Relaxed structures from a DFT study of these cases:
- tetraisopropoxohafnium adsorbed on a full inhibitor layer of aniline (bound by aniline → C6H6N* + ½ H2; 5.4 per nm²) on bare Cu(111)
- the reaction [C6H6N]* + Hf(OiPr)4 → OiPr* + [C6H6N]Hf(OiPr)3 (Hf(OiPr)4 = tetraisopropoxohafnium) at a full inhibitor layer of aniline (bound by aniline → C6H6N* + ½ H2; 5.4 per nm²) on bare Cu(111)
- the reaction Hf(OiPr)4 → C12H27HfO4* + H* (by C-H scission; Hf(OiPr)4 = tetraisopropoxohafnium) at a full inhibitor layer of aniline (bound by aniline → C6H6N* + ½ H2; 5.4 per nm²) on bare Cu(111)
- tetraisopropoxohafnium adsorbed on a full inhibitor layer of aniline (bound by aniline → C6H6N* + ½ H2; 5.4 per nm²), less one molecule per cell, on bare Cu(111)
- the reaction Hf(OiPr)4 → C12H27HfO4* + H* (by C-H scission; Hf(OiPr)4 = tetraisopropoxohafnium) at a full inhibitor layer of aniline (bound by aniline → C6H6N* + ½ H2; 5.4 per nm²), less one molecule per cell, on bare Cu(111)
- the reaction [C6H6N]* + Hf(OiPr)4 → OiPr* + [C6H6N]Hf(OiPr)3 (Hf(OiPr)4 = tetraisopropoxohafnium) at a full inhibitor layer of aniline (bound by aniline → C6H6N* + ½ H2; 5.4 per nm²), less one molecule per cell, on bare Cu(111)
- the reaction Hf(OiPr)4 → Hf(OiPr)3* + OiPr* (Hf(OiPr)4 = tetraisopropoxohafnium) at a full inhibitor layer of aniline (bound by aniline → C6H6N* + ½ H2; 5.4 per nm²), less one molecule per cell, on bare Cu(111)

They can include metastable forms and reference structures, such as a clean host or a free molecule. Learned potentials proposed many of the starting structures, and made any amorphous part.

A slab (C60Cu108H76HfN8O4), relaxed in r2SCAN+rVV10 with the first 54 atoms held:
257
Lattice="13.0813 0 0 -6.5407 11.3288 0 0 0 32.5" pbc="T T F"
Cu 2.907 0 6
Cu 7.267 0 6
Cu 11.628 0 6
Cu 0.727 1.259 6
Cu 5.087 1.259 6
Cu 9.448 1.259 6
Cu -1.454 2.518 6
Cu 2.907 2.518 6
Cu 7.267 2.518 6
Cu 0.727 3.776 6
Cu 5.087 3.776 6
Cu 9.448 3.776 6
Cu -1.454 5.035 6
Cu 2.907 5.035 6
Cu 7.267 5.035 6
Cu -3.634 6.294 6
Cu 0.727 6.294 6
Cu 5.087 6.294 6
Cu -1.454 7.553 6
Cu 2.907 7.553 6
Cu 7.267 7.553 6
Cu -3.634 8.811 6
Cu 0.727 8.811 6
Cu 5.087 8.811 6
Cu -5.814 10.07 6
Cu -1.453 10.07 6
Cu 2.907 10.07 6
Cu 1.454 0 8.056
Cu 5.814 0 8.056
Cu 10.174 0 8.056
Cu -0.727 1.259 8.056
Cu 3.634 1.259 8.056
Cu 7.994 1.259 8.056
Cu 1.454 2.518 8.056
Cu 5.814 2.518 8.056
Cu 10.174 2.518 8.056
Cu -0.727 3.776 8.056
Cu 3.634 3.776 8.056
Cu 7.994 3.776 8.056
Cu -2.907 5.035 8.056
Cu 1.454 5.035 8.056
Cu 5.814 5.035 8.056
Cu -0.727 6.294 8.056
Cu 3.634 6.294 8.056
Cu 7.994 6.294 8.056
Cu -2.907 7.553 8.056
Cu 1.454 7.553 8.056
Cu 5.814 7.553 8.056
Cu -5.087 8.811 8.056
Cu -0.727 8.811 8.056
Cu 3.634 8.811 8.056
Cu -2.907 10.07 8.056
Cu 1.454 10.07 8.056
Cu 5.814 10.07 8.056
Cu 8.682 0.004 10.064
Cu 6.529 1.212 10.09
Cu 2.173 1.284 10.141
Cu 10.898 1.258 10.099
Cu 4.348 2.503 10.087
Cu 8.715 2.522 10.085
Cu 10.894 3.746 10.091
Cu 2.184 3.781 10.111
Cu 6.49 3.751 10.096
Cu 0.016 5.045 10.076
Cu 4.327 5.007 10.135
Cu 8.744 4.997 10.13
Cu -2.225 6.278 10.095
Cu 2.193 6.32 10.121
Cu 6.561 6.274 10.088
Cu 0.024 7.548 10.131
Cu 4.369 7.542 10.078
Cu -2.192 8.792 10.07
Cu 2.171 8.801 10.079
Cu -0.039 10.046 10.132
Cu 4.387 10.041 10.063
Cu -4.351 10.056 10.114
Cu -6.517 11.32 10.097
Cu -2.228 11.307 10.126
Cu -0.023 2.475 10.16
Cu 8.721 7.544 10.154
Cu 6.54 8.747 10.167
Cu -1.432 5.038 12.023
Cu -1.444 7.5 12.042
Cu 2.919 10.161 11.976
Cu 11.634 0.01 12.062
Cu 5.086 1.216 12.064
Cu 9.419 1.226 12.084
Cu 7.256 2.448 12.066
Cu 0.717 3.762 12.068
Cu 7.256 4.928 12.056
Cu 5.124 6.252 12.053
Cu 3.029 7.67 12.131
Cu -1.552 10.03 12.148
Cu 7.265 10.015 12.076
Cu 2.826 0.079 12.2
Cu -1.453 2.533 12.244
Cu 2.962 2.614 12.172
Cu 5.118 3.743 12.245
Cu 9.429 3.663 12.234
Cu 2.848 5.17 12.183
Cu 9.44 6.209 12.242
Cu 0.702 6.305 12.23
Cu -3.615 8.787 12.172
Cu 0.789 8.803 12.181
Cu 5.157 8.823 12.229
Cu 0.681 11.312 12.235
Cu 0.692 1.242 12.281
Cu 7.279 7.435 12.296
N 3.965 3.316 13.83
N 1.879 6.009 13.816
N 3.899 8.623 13.772
N -2.615 9.366 13.832
N 0.55 10.066 13.764
N 1.823 0.753 13.88
N 10.757 3.31 13.86
N 8.379 6.736 13.887
H 7.331 4.203 13.959
H -2.344 4.316 14.045
H -1.48 6.876 14.022
H 3.419 9.502 13.977
H -0.363 9.654 13.96
H 3.512 4.189 14.095
H 2.316 6.899 14.053
H 7.127 9.666 14.099
H 5.179 0.893 14.212
H 2.281 1.614 14.175
H 0.686 3.61 14.208
H -4.295 7.6 14.241
H -3.053 10.226 14.157
H 5.131 6.267 14.301
H 11.577 0.783 14.388
H 8.351 0.97 14.565
C 7.616 4.628 14.928
C 4.336 2.708 15.041
C 1.552 5.412 15.038
C 8.147 5.92 15.008
C -1.679 7.379 14.975
C 4.291 8.126 15.023
C -2.256 8.654 14.994
C -5.64 10.123 15.045
C 1.085 10.331 15.044
C 1.517 0.049 15.053
C 4.944 1.452 15.122
C 10.892 2.698 15.115
C 0.959 4.151 15.119
C 4.897 6.878 15.178
C 11.36 1.387 15.271
C 8.219 0.227 15.351
H 0.422 8.453 15.842
H 7.014 2.848 15.943
C 7.425 3.843 16.054
H -0.922 5.723 16.096
C -1.362 6.71 16.148
C 0.872 9.409 16.077
H 3.602 9.874 16.064
C 4.065 3.379 16.244
H 3.585 4.347 16.207
H 10.248 4.449 16.176
C 1.852 6.078 16.237
H 2.3 7.062 16.201
H 6.756 8.446 16.17
C 4.041 8.89 16.173
C 7.213 9.424 16.218
C 1.872 0.585 16.303
H 2.365 1.547 16.343
C 10.634 3.442 16.277
C 0.709 3.566 16.347
C 8.473 6.391 16.29
C -2.495 9.228 16.251
H -2.95 10.207 16.299
C 5.269 0.901 16.354
H 0.259 2.587 16.383
C 5.197 6.398 16.442
H -4.19 7.383 16.394
H -0.806 11.258 16.396
C 11.607 0.871 16.533
H 5.661 5.43 16.542
H 5.454 11.195 16.625
C 8.522 0.544 16.667
H 8.926 1.522 16.888
C 7.743 4.333 17.317
C 8.269 5.615 17.421
C -1.606 7.296 17.386
C 4.332 8.399 17.435
C -2.173 8.564 17.424
C 1.189 9.725 17.386
C -5.522 9.973 17.448
C 5.005 1.582 17.537
C 4.401 2.831 17.47
C 10.888 2.925 17.537
C 1.033 4.22 17.53
C 1.599 5.487 17.464
C -4.929 11.229 17.48
C 4.901 7.14 17.58
C 11.39 1.636 17.675
C 1.736 10.967 17.692
H 7.591 3.723 18.198
H 1 8.994 18.165
H -1.381 6.763 18.302
H 4.112 9.014 18.301
H 1.896 0.355 18.423
H 4.18 3.392 18.372
H 10.688 3.542 18.41
H 1.861 6.029 18.367
H 8.536 6.024 18.39
H -2.387 9.042 18.375
H 7.368 9.423 18.36
H 5.273 1.137 18.488
H 0.837 3.737 18.48
H 5.124 6.734 18.558
H 11.609 1.222 18.653
H 1.974 11.23 18.716
H 8.784 2.135 19.312
H -0.117 5.531 19.516
H 7.122 7.575 19.454
H 6.575 2.827 20.208
C 8.678 2.375 20.379
O 9.031 3.728 20.542
C 7.254 7.534 20.545
H 6.918 1.142 20.627
C -0.311 5.617 20.591
H 0.098 7.73 20.627
H 6.029 5.767 20.729
H -4.851 9.454 20.661
C 7.229 2.175 20.79
H -0.435 3.477 20.833
O -1.693 5.822 20.755
O 8.452 6.844 20.804
H 6.467 9.53 20.829
H 10.66 1.677 20.865
H 5.136 7.284 20.947
H 9.403 0.44 21.034
H 1.518 6.717 20.952
H 1.179 4.14 21.136
C 0.444 6.822 21.125
C 6.082 6.775 21.147
C 7.359 8.951 21.083
C 9.629 1.499 21.177
C 0.109 4.321 21.264
Hf 9.6 5.387 21.321
H 7.107 2.415 21.85
H 9.545 1.731 22.242
H 6.208 6.696 22.231
H 0.275 6.93 22.2
H 7.464 8.933 22.171
H -0.11 4.366 22.334
O 9.565 5.172 23.229
H -2.018 7.109 24.297
H 8.515 7.367 24.308
H -1.307 5.519 24.62
C 9.617 5.541 24.584
H 7.504 5.962 24.684
C -2.124 6.192 24.883
C 8.449 6.457 24.91
H 9.527 4.622 25.181
H -2.038 6.446 25.942
H 8.452 6.737 25.965

A slab (C60Cu108H76HfN8O4), relaxed in r2SCAN+rVV10 with the first 54 atoms held:
257
Lattice="13.0813 0 0 -6.5407 11.3288 0 0 0 32.5" pbc="T T F"
Cu 2.907 0 6
Cu 7.267 0 6
Cu 11.628 0 6
Cu 0.727 1.259 6
Cu 5.087 1.259 6
Cu 9.448 1.259 6
Cu -1.454 2.518 6
Cu 2.907 2.518 6
Cu 7.267 2.518 6
Cu 0.727 3.776 6
Cu 5.087 3.776 6
Cu 9.448 3.776 6
Cu -1.454 5.035 6
Cu 2.907 5.035 6
Cu 7.267 5.035 6
Cu -3.634 6.294 6
Cu 0.727 6.294 6
Cu 5.087 6.294 6
Cu -1.454 7.553 6
Cu 2.907 7.553 6
Cu 7.267 7.553 6
Cu -3.634 8.811 6
Cu 0.727 8.811 6
Cu 5.087 8.811 6
Cu -5.814 10.07 6
Cu -1.453 10.07 6
Cu 2.907 10.07 6
Cu 1.454 0 8.056
Cu 5.814 0 8.056
Cu 10.174 0 8.056
Cu -0.727 1.259 8.056
Cu 3.634 1.259 8.056
Cu 7.994 1.259 8.056
Cu 1.454 2.518 8.056
Cu 5.814 2.518 8.056
Cu 10.174 2.518 8.056
Cu -0.727 3.776 8.056
Cu 3.634 3.776 8.056
Cu 7.994 3.776 8.056
Cu -2.907 5.035 8.056
Cu 1.454 5.035 8.056
Cu 5.814 5.035 8.056
Cu -0.727 6.294 8.056
Cu 3.634 6.294 8.056
Cu 7.994 6.294 8.056
Cu -2.907 7.553 8.056
Cu 1.454 7.553 8.056
Cu 5.814 7.553 8.056
Cu -5.087 8.811 8.056
Cu -0.727 8.811 8.056
Cu 3.634 8.811 8.056
Cu -2.907 10.07 8.056
Cu 1.454 10.07 8.056
Cu 5.814 10.07 8.056
Cu 8.682 0.004 10.065
Cu 6.529 1.211 10.091
Cu 2.172 1.284 10.141
Cu 10.898 1.258 10.099
Cu 4.347 2.502 10.088
Cu 8.715 2.522 10.086
Cu 10.894 3.746 10.091
Cu 2.184 3.78 10.112
Cu 6.49 3.75 10.096
Cu 0.016 5.045 10.078
Cu 4.327 5.007 10.137
Cu 8.744 4.996 10.131
Cu -2.226 6.278 10.095
Cu 2.192 6.319 10.124
Cu 6.561 6.274 10.089
Cu 0.025 7.546 10.132
Cu 4.369 7.541 10.08
Cu -2.193 8.791 10.07
Cu 2.172 8.8 10.08
Cu -0.039 10.046 10.132
Cu 4.387 10.04 10.065
Cu -4.352 10.056 10.114
Cu -6.518 11.32 10.097
Cu -2.228 11.307 10.126
Cu -0.023 2.476 10.16
Cu 8.72 7.544 10.155
Cu 6.539 8.746 10.167
Cu -1.434 5.037 12.023
Cu -1.445 7.499 12.041
Cu 2.92 10.159 11.979
Cu 11.633 0.009 12.064
Cu 5.086 1.215 12.065
Cu 9.418 1.225 12.086
Cu 7.256 2.446 12.066
Cu 0.716 3.762 12.073
Cu 7.255 4.926 12.056
Cu 5.123 6.25 12.056
Cu 3.027 7.665 12.134
Cu -1.554 10.029 12.147
Cu 7.263 10.014 12.074
Cu 2.826 0.078 12.2
Cu -1.453 2.533 12.241
Cu 2.961 2.612 12.175
Cu 5.116 3.741 12.247
Cu 9.429 3.662 12.236
Cu 2.849 5.164 12.185
Cu 9.437 6.21 12.244
Cu 0.703 6.3 12.237
Cu -3.617 8.787 12.174
Cu 0.789 8.8 12.18
Cu 5.154 8.82 12.233
Cu 0.683 11.311 12.236
Cu 0.692 1.242 12.28
Cu 7.277 7.433 12.296
N 3.964 3.315 13.834
N 1.882 5.992 13.822
N 3.895 8.607 13.776
N -2.613 9.369 13.833
N 0.55 10.06 13.76
N 1.825 0.756 13.879
N 10.755 3.308 13.858
H 7.318 4.203 13.946
N 8.372 6.734 13.89
H -1.486 6.876 13.993
H 3.413 9.485 13.983
H -0.369 9.657 13.953
H 3.512 4.188 14.102
H -2.346 4.312 14.051
H 2.321 6.882 14.056
H 7.139 9.664 14.075
H 5.169 0.888 14.199
H 2.28 1.616 14.179
H 0.694 3.59 14.234
H -4.305 7.597 14.249
H -3.048 10.228 14.165
H 5.124 6.248 14.312
H 11.587 0.78 14.365
H 8.349 0.955 14.587
C 7.61 4.619 14.917
C 1.518 0.044 15.046
C 4.333 2.7 15.042
C 1.554 5.402 15.048
C 8.142 5.91 15.006
C -1.685 7.368 14.952
C 4.291 8.113 15.028
C -2.258 8.645 14.988
C -5.634 10.116 15.025
C 1.084 10.312 15.043
C 4.938 1.442 15.114
C 10.889 2.684 15.108
C 0.962 4.141 15.141
C 4.897 6.864 15.186
C 11.363 1.374 15.253
C 8.215 0.205 15.365
H 0.423 8.423 15.817
H 7.015 2.828 15.918
C 7.425 3.823 16.037
H -0.936 5.694 16.049
C -1.372 6.681 16.115
H 6.763 8.426 16.131
C 0.869 9.377 16.064
H 3.604 9.863 16.065
C 4.065 3.363 16.25
H 3.588 4.333 16.221
H 10.239 4.423 16.184
C 1.854 6.077 16.242
H 2.309 7.058 16.199
C 4.046 8.881 16.176
C 7.216 9.405 16.189
C 1.865 0.571 16.301
C 5.262 0.88 16.341
C 10.628 3.417 16.276
C 8.47 6.371 16.291
C -2.495 9.203 16.252
H -2.947 10.183 16.314
H 2.353 1.535 16.352
H 0.248 2.594 16.418
C 0.7 3.572 16.375
H -4.195 7.362 16.402
H -0.816 11.235 16.375
C 11.609 0.847 16.51
C 5.206 6.391 16.451
H 5.669 5.423 16.552
H 5.461 11.172 16.593
C 8.512 0.508 16.686
H 8.913 1.485 16.918
C 7.747 4.302 17.303
C 8.271 5.584 17.416
C -1.615 7.251 17.361
C 4.348 8.398 17.438
C -2.175 8.521 17.416
C 1.179 9.68 17.378
C -5.525 9.945 17.426
C 5.001 1.553 17.529
C 4.401 2.805 17.471
C 10.878 2.889 17.533
C 1.593 5.501 17.474
C -4.938 11.203 17.471
C 1.015 4.24 17.553
C 4.922 7.141 17.587
C 11.386 1.6 17.659
C 1.723 10.92 17.7
H 0.99 8.94 18.149
H 7.603 3.683 18.178
H -1.394 6.698 18.265
H 4.133 9.019 18.302
H 7.361 9.386 18.331
H 1.88 0.321 18.421
H 4.182 3.359 18.379
H 10.676 3.494 18.411
H 8.54 5.983 18.389
H 1.857 6.051 18.372
H -2.386 8.988 18.372
H 5.267 1.1 18.477
H 0.806 3.775 18.51
H 11.604 1.178 18.634
H 5.158 6.745 18.567
H 1.953 11.172 18.729
H 8.815 2.053 19.295
H 7.201 7.586 19.493
H -0.026 5.728 19.606
H 6.605 2.802 20.151
H -0.527 8.09 20.175
C 8.701 2.323 20.354
O 9.077 3.672 20.487
H -4.382 9.306 20.473
H 6.919 1.122 20.615
C -0.3 5.994 20.633
C 7.357 7.619 20.581
H 1.103 7.64 20.705
H 7.002 9.751 20.721
C 7.244 2.156 20.754
O -1.686 5.802 20.761
H 10.664 1.6 20.881
O 8.387 6.717 20.892
C 0.037 7.458 20.863
H 5.815 6.163 20.982
H 5.243 7.842 20.991
C 7.775 9.025 20.981
H 9.381 0.392 21.07
C 9.627 1.451 21.186
Hf 9.621 5.317 21.327
C 6.071 7.186 21.267
H 0.171 4.032 21.396
H 1.523 5.176 21.466
C 0.442 5.073 21.587
H 7.115 2.423 21.807
H -0.217 7.747 21.887
H -5.136 9.07 22.06
H 9.536 1.715 22.242
H 6.195 7.222 22.352
H 0.182 5.313 22.621
O 9.609 5.05 23.228
H 7.095 5.006 24.121
H 8.373 7.213 24.181
H 7.93 3.504 24.551
C 9.187 5.259 24.554
H -3.001 7.22 24.651
C 7.852 4.568 24.777
C 9.114 6.75 24.837
H 9.938 4.805 25.215
H 7.52 4.681 25.811
H 8.828 6.941 25.874

A slab (C60Cu108H76HfN8O4), relaxed in r2SCAN+rVV10 with the first 54 atoms held:
257
Lattice="13.0813 0 0 -6.5407 11.3288 0 0 0 32.5" pbc="T T F"
Cu 2.907 0 6
Cu 7.267 0 6
Cu 11.628 0 6
Cu 0.727 1.259 6
Cu 5.087 1.259 6
Cu 9.448 1.259 6
Cu -1.454 2.518 6
Cu 2.907 2.518 6
Cu 7.267 2.518 6
Cu 0.727 3.776 6
Cu 5.087 3.776 6
Cu 9.448 3.776 6
Cu -1.454 5.035 6
Cu 2.907 5.035 6
Cu 7.267 5.035 6
Cu -3.634 6.294 6
Cu 0.727 6.294 6
Cu 5.087 6.294 6
Cu -1.454 7.553 6
Cu 2.907 7.553 6
Cu 7.267 7.553 6
Cu -3.634 8.811 6
Cu 0.727 8.811 6
Cu 5.087 8.811 6
Cu -5.814 10.07 6
Cu -1.453 10.07 6
Cu 2.907 10.07 6
Cu 1.454 0 8.056
Cu 5.814 0 8.056
Cu 10.174 0 8.056
Cu -0.727 1.259 8.056
Cu 3.634 1.259 8.056
Cu 7.994 1.259 8.056
Cu 1.454 2.518 8.056
Cu 5.814 2.518 8.056
Cu 10.174 2.518 8.056
Cu -0.727 3.776 8.056
Cu 3.634 3.776 8.056
Cu 7.994 3.776 8.056
Cu -2.907 5.035 8.056
Cu 1.454 5.035 8.056
Cu 5.814 5.035 8.056
Cu -0.727 6.294 8.056
Cu 3.634 6.294 8.056
Cu 7.994 6.294 8.056
Cu -2.907 7.553 8.056
Cu 1.454 7.553 8.056
Cu 5.814 7.553 8.056
Cu -5.087 8.811 8.056
Cu -0.727 8.811 8.056
Cu 3.634 8.811 8.056
Cu -2.907 10.07 8.056
Cu 1.454 10.07 8.056
Cu 5.814 10.07 8.056
Cu 6.539 1.216 10.057
Cu 2.186 1.285 10.136
Cu 10.902 1.264 10.079
Cu -0.015 2.48 10.141
Cu 4.359 2.499 10.084
Cu 8.721 2.505 10.08
Cu 6.501 3.747 10.091
Cu 2.194 3.787 10.087
Cu 10.893 3.756 10.075
Cu 4.343 5.019 10.11
Cu 8.745 5.003 10.119
Cu 0.004 5.05 10.059
Cu -2.228 6.293 10.095
Cu 2.177 6.317 10.054
Cu 6.559 6.286 10.079
Cu 0.02 7.568 10.122
Cu 4.319 7.55 10.138
Cu -2.194 8.809 10.089
Cu 4.354 10.031 10.089
Cu -4.353 10.063 10.116
Cu -6.517 11.317 10.077
Cu 2.193 11.262 10.104
Cu -4.362 7.565 10.161
Cu 2.163 8.783 10.167
Cu 6.512 8.751 10.163
Cu -0.033 10.027 10.17
Cu -2.216 11.292 10.153
Cu 11.653 0.037 12.013
Cu 0.727 3.779 12.032
Cu 7.261 4.949 12.033
Cu -1.437 5.054 12.015
Cu 5.141 6.282 12.038
Cu -1.442 7.519 12.04
Cu 7.285 0.005 12.104
Cu 5.13 1.215 12.062
Cu 9.442 1.185 12.066
Cu 7.268 2.453 12.065
Cu 2.974 2.633 12.145
Cu 2.882 5.228 12.076
Cu 0.698 6.314 12.129
Cu 7.268 10.028 12.063
Cu 2.844 0.1 12.204
Cu -1.453 2.557 12.208
Cu 9.425 3.662 12.196
Cu 5.12 3.767 12.222
Cu 9.433 6.244 12.228
Cu 5.113 8.816 12.219
Cu -3.574 8.851 12.193
Cu 2.948 9.999 12.193
Cu 0.7 1.261 12.255
Cu 7.278 7.482 12.28
Cu 0.748 8.884 12.3
Cu -1.451 10.051 12.298
N 1.988 6.121 13.626
N 3.917 3.415 13.796
N 10.741 3.441 13.804
H 2.42 7.029 13.781
N 1.811 0.807 13.876
H 7.287 4.273 13.862
N 8.367 6.796 13.87
N 4.203 9.343 13.891
N -2.59 9.447 13.899
H 3.48 4.303 14.034
H -2.404 4.443 13.998
H -1.496 6.955 14.038
H 0.787 3.725 14.087
H 4.886 6.758 14.12
H 7.177 9.699 14.126
H 8.515 0.142 14.204
H 5.062 0.988 14.161
H 2.256 1.678 14.156
H -4.284 7.64 14.243
N 0.933 8.962 14.241
H -3.034 10.305 14.22
H 4.211 10.326 14.159
H 11.808 1.035 14.316
H 0.509 8.101 14.579
C 7.502 4.704 14.847
C 1.586 5.591 14.857
C 4.239 2.803 15.009
C 10.837 2.814 15.045
C 0.981 4.331 14.978
C 8.056 5.983 14.968
C -1.733 7.417 15.004
C -2.286 8.705 15.046
C 1.503 0.126 15.057
C 4.821 1.534 15.078
C 4.712 7.27 15.071
C 4.304 8.608 15.055
C -5.623 10.184 15.066
C 11.416 1.546 15.196
C 1.655 11.1 15.18
C 1.119 9.782 15.271
H 6.802 2.931 15.801
C 7.223 3.916 15.949
C 1.796 6.308 16.045
H 2.261 7.284 15.987
H 8.688 1.595 16.137
H 10 4.478 16.115
H -1.064 5.698 16.074
C 3.957 3.455 16.22
C 10.445 3.496 16.209
C 0.642 3.807 16.214
H 3.487 4.429 16.198
H 5.38 5.595 16.205
C -1.492 6.688 16.156
H 6.805 8.516 16.213
C 8.297 0.594 16.272
C 1.819 0.696 16.302
C 5.111 0.95 16.296
H 2.271 1.678 16.33
H 0.196 2.826 16.266
C 8.323 6.429 16.271
C 5.016 6.611 16.253
C -2.579 9.221 16.32
C 4.148 9.24 16.326
C 7.235 9.505 16.251
H 3.986 10.312 16.324
H -0.992 11.292 16.303
H 8.772 7.402 16.408
H -3.025 10.203 16.394
H 12.163 0.079 16.549
C 11.625 1.01 16.456
C 0.754 9.348 16.602
H 0.228 8.406 16.699
C 7.472 4.385 17.234
C 1.435 5.789 17.279
C 4.262 2.873 17.44
C 0.867 4.528 17.381
C 8.027 5.651 17.38
C -1.787 7.218 17.41
C 1.581 0.022 17.49
C 4.839 1.61 17.491
C 10.639 2.945 17.462
C 4.963 7.256 17.478
C -2.333 8.494 17.476
C 4.558 8.598 17.516
C -5.519 10.078 17.478
C 7.85 0.209 17.565
C 11.227 1.691 17.602
Cu 2.506 9.1 17.734
C 0.73 10.238 17.68
H 7.255 3.756 18.087
H 7.449 1.026 18.177
H 1.594 6.39 18.165
H 10.338 3.509 18.336
H 0.589 4.112 18.343
H -1.596 6.637 18.305
H 1.857 0.498 18.425
H 5.064 1.14 18.443
H 4.031 3.413 18.352
H 8.246 6.049 18.366
H 5.314 6.756 18.373
H -2.589 8.936 18.435
H 4.752 9.195 18.403
H 7.391 9.53 18.398
H 11.446 1.281 18.583
H 0.191 9.957 18.58
H 3.239 6.947 19.367
H 8.949 4.218 19.539
O 2.615 9.541 19.685
Hf 8.925 0.327 19.887
O 8.615 2.257 19.949
H 0.057 0.622 20.118
H 6.542 3.894 20.162
H -1.781 10.97 20.217
H 1.738 7.061 20.308
C 2.82 7.215 20.335
H -0.635 2.228 20.381
C 8.676 3.586 20.394
C 3.123 8.66 20.69
H 4.214 8.796 20.747
O 10.589 0.353 20.876
C -0.291 1.322 20.883
C 7.322 4.061 20.907
O 0.749 11.28 20.855
H 6.093 1.604 21.002
H 10.721 3.419 21.075
H 7.357 5.13 21.133
H 3.241 6.54 21.085
C -1.597 11.142 21.28
C 6.217 0.622 21.48
H 0.556 1.583 21.521
C 9.751 3.735 21.461
H 4.081 0.34 21.696
C 11.681 0.68 21.703
H 6.032 10.046 21.685
H 7.05 3.528 21.821
H 9.828 4.773 21.792
H -1.509 10.17 21.772
H 1.436 8.837 22.017
C 2.518 8.983 22.05
H 9.507 3.112 22.326
H 2.709 10.013 22.346
C 5.657 10.767 22.416
H 11.334 1.401 22.456
H 2.942 8.323 22.81
C 6.535 0.826 22.952
H 4.871 10.291 23.001
H 7.467 1.385 23.065
H 6.476 11.031 23.089
H 0.115 11.187 23.444
H 5.736 1.376 23.456
